Relaxed structures: F-43m CuCl(100) on I-42m Ag2ZnSnS4(001)

2 cells of CuCl(100) on 1 of Ag2ZnSnS4(001), with [001] along [100]; the film is strained by +2.3% and +2.3% in the plane and −3.9% along its normal. The learned potential PET-MAD placed the film on the substrate, for up to three pairs of terminations. DFT then relaxed up to 6 Å on each side of the interface, with the rest of the substrate held and the rest of the film rigid, and the same atoms of each slab alone.

The interface (8 Ag, 18 Cl, 18 Cu, 16 S, 4 Sn and 4 Zn atoms), relaxed in r2SCAN+rVV10:
68
Lattice="5.4507 0 0 0 5.4507 0 0 0 60.48" pbc="T T F"
Ag 2.716 0.005 7.834
S 1.13 1.625 8.245
S 4.308 3.839 8.241
Zn 2.724 2.728 9.632
Sn 5.448 0.004 9.691
S 4.025 1.396 11.081
S 1.421 4.066 11.08
Ag 2.725 0 12.722
Ag 0 2.725 12.722
S 1.328 1.328 14.361
S 4.122 4.122 14.361
Zn 0 0 15.76
Sn 2.725 2.725 15.76
S 4.122 1.328 17.159
S 1.328 4.122 17.159
Ag 2.725 0 18.798
Ag 0 2.725 18.798
S 1.397 1.397 20.437
S 4.054 4.054 20.437
Sn 0 0 21.836
Zn 2.725 2.725 21.836
S 4.054 1.397 23.234
S 1.397 4.054 23.234
Ag 2.725 0 24.874
Ag 0 2.725 24.874
S 1.332 1.349 26.525
S 4.143 4.128 26.511
Zn 0.018 0.004 27.909
Sn 2.725 2.762 27.919
S 4.027 1.229 29.284
S 1.338 4.162 29.365
Cu 2.577 0.04 30.613
Ag 0.04 2.448 30.802
Cl 4.22 4.384 32.106
Cl 2.068 1.712 32.228
Cu 0.509 0.211 32.421
Cu 3.233 3.179 34.177
Cl 4.693 1.576 34.484
Cl 1.611 4.594 34.596
Cu 2.878 0.851 35.663
Cu 5.401 3.336 35.742
Cl 1.535 1.999 37.089
Cl 4.26 4.725 37.089
Cu 0.172 0.637 38.369
Cu 2.897 3.362 38.369
Cl 4.26 1.999 39.649
Cl 1.535 4.725 39.649
Cu 2.897 0.637 40.93
Cu 0.172 3.362 40.93
Cl 1.535 1.999 42.21
Cl 4.26 4.725 42.21
Cu 0.172 0.637 43.49
Cu 2.897 3.362 43.49
Cl 4.26 1.999 44.77
Cl 1.535 4.725 44.77
Cu 2.897 0.637 46.05
Cu 0.172 3.362 46.05
Cl 1.535 1.999 47.33
Cl 4.26 4.725 47.33
Cu 2.906 3.36 48.568
Cu 0.174 0.636 48.673
Cl 4.217 1.988 49.869
Cl 1.528 4.676 49.865
Cu 2.647 0.612 51.284
Cu 0.156 3.122 51.281
Cu 0.336 0.805 52.414
Cl 4.287 4.749 52.397
Cl 1.842 2.301 52.615

The strained slab of F-43m CuCl(100) alone (18 Cl and 18 Cu atoms), relaxed in r2SCAN+rVV10:
36
Lattice="5.4507 0 0 0 5.4507 0 0 0 34.56" pbc="T T F"
Cl 4.557 4.449 6.849
Cu 3.062 0.491 7.093
Cl 1.553 1.993 7.089
Cu 5.373 0.669 8.229
Cu 2.878 3.619 8.21
Cl 4.226 2.082 9.608
Cl 1.474 4.772 9.603
Cu 2.935 0.617 10.84
Cu 0.204 3.354 10.906
Cl 1.546 1.995 12.159
Cl 4.272 4.72 12.159
Cu 0.184 0.632 13.439
Cu 2.909 3.357 13.439
Cl 4.272 1.995 14.719
Cl 1.546 4.72 14.719
Cu 2.909 0.632 15.999
Cu 0.184 3.357 15.999
Cl 1.546 1.995 17.279
Cl 4.272 4.72 17.279
Cu 0.184 0.632 18.559
Cu 2.909 3.357 18.559
Cl 4.272 1.995 19.84
Cl 1.546 4.72 19.84
Cu 2.909 0.632 21.12
Cu 0.184 3.357 21.12
Cl 1.546 1.995 22.4
Cl 4.272 4.72 22.4
Cu 2.917 3.355 23.637
Cu 0.185 0.632 23.742
Cl 4.228 1.984 24.939
Cl 1.54 4.671 24.935
Cu 2.658 0.608 26.353
Cu 0.168 3.118 26.351
Cu 0.347 0.8 27.484
Cl 4.298 4.745 27.467
Cl 1.853 2.296 27.684

The interface (8 Ag, 18 Cl, 18 Cu, 16 S, 4 Sn and 4 Zn atoms), relaxed in r2SCAN+rVV10:
68
Lattice="5.4507 0 0 0 5.4507 0 0 0 60.48" pbc="T T F"
Ag 2.716 0.005 7.144
S 1.13 1.625 7.556
S 4.308 3.839 7.551
Zn 2.724 2.728 8.942
Sn 5.448 0.004 9.001
S 4.025 1.396 10.391
S 1.421 4.066 10.39
Ag 2.725 0 12.032
Ag 0 2.725 12.032
S 1.328 1.328 13.671
S 4.122 4.122 13.671
Zn 0 0 15.07
Sn 2.725 2.725 15.07
S 4.122 1.328 16.469
S 1.328 4.122 16.469
Ag 2.725 0 18.108
Ag 0 2.725 18.108
S 1.397 1.397 19.747
S 4.054 4.054 19.747
Sn 0 0 21.146
Zn 2.725 2.725 21.146
S 4.054 1.397 22.545
S 1.397 4.054 22.545
Ag 2.725 0 24.184
Ag 0 2.725 24.184
S 1.305 1.302 25.788
S 4.094 4.097 25.859
Sn 2.684 2.653 27.243
Zn 0.003 5.44 27.21
S 4.279 1.454 28.618
S 1.344 4.142 28.605
Ag 4.531 3.749 30.375
Cu 3.676 1.014 30.659
Cl 1.365 1.349 30.687
Cu 1.817 4.47 30.7
Cu 0.298 2.474 32.556
Cl 4.175 0.99 32.817
Cl 1.819 4.005 32.848
Cu 2.938 5.319 34.64
Cl 1.433 1.345 35.23
Cl 4.421 3.813 35.242
Cu 2.929 2.578 36.475
Cu 0.203 5.304 36.475
Cl 4.291 1.216 37.755
Cl 1.566 3.941 37.755
Cu 0.203 2.578 39.035
Cu 2.929 5.304 39.035
Cl 1.566 1.216 40.315
Cl 4.291 3.941 40.315
Cu 2.929 2.578 41.595
Cu 0.203 5.304 41.595
Cl 4.291 1.216 42.876
Cl 1.566 3.941 42.876
Cu 0.203 2.578 44.156
Cu 2.929 5.304 44.156
Cl 1.566 1.216 45.436
Cl 4.291 3.941 45.436
Cu 2.929 2.578 46.716
Cu 0.203 5.304 46.716
Cl 4.29 1.214 47.943
Cl 1.567 3.942 48.009
Cu 0.155 2.53 49.306
Cu 2.987 5.343 49.315
Cl 1.562 1.206 50.534
Cl 4.293 3.932 50.547
Cu 3.405 2.081 51.548
Cu 5.184 0.323 51.555
Cl 4.287 1.199 53.348

The strained slab of F-43m CuCl(100) alone (18 Cl and 18 Cu atoms), relaxed in r2SCAN+rVV10:
36
Lattice="5.4507 0 0 0 5.4507 0 0 0 38.4" pbc="T T F"
Cl 1.802 0.983 7.495
Cu 0.329 0.73 9.06
Cu 2.065 2.448 9.069
Cl 4.059 1.218 10.274
Cl 1.566 4.174 10.271
Cu 0.338 2.447 11.083
Cu 3.002 5.226 11.842
Cl 1.53 1.251 12.766
Cl 4.436 3.796 12.759
Cu 2.952 2.555 14.028
Cu 0.226 5.28 14.028
Cl 4.314 1.192 15.308
Cl 1.589 3.917 15.308
Cu 0.226 2.555 16.588
Cu 2.952 5.28 16.588
Cl 1.589 1.192 17.869
Cl 4.314 3.917 17.869
Cu 2.952 2.555 19.148
Cu 0.226 5.28 19.148
Cl 4.314 1.192 20.429
Cl 1.589 3.917 20.429
Cu 0.226 2.555 21.709
Cu 2.952 5.28 21.709
Cl 1.589 1.192 22.989
Cl 4.314 3.917 22.989
Cu 2.952 2.555 24.269
Cu 0.226 5.28 24.269
Cl 4.313 1.19 25.496
Cl 1.59 3.918 25.562
Cu 0.178 2.507 26.859
Cu 3.01 5.319 26.868
Cl 1.585 1.182 28.087
Cl 4.316 3.908 28.1
Cu 5.207 0.3 29.108
Cu 3.428 2.058 29.101
Cl 4.31 1.175 30.901
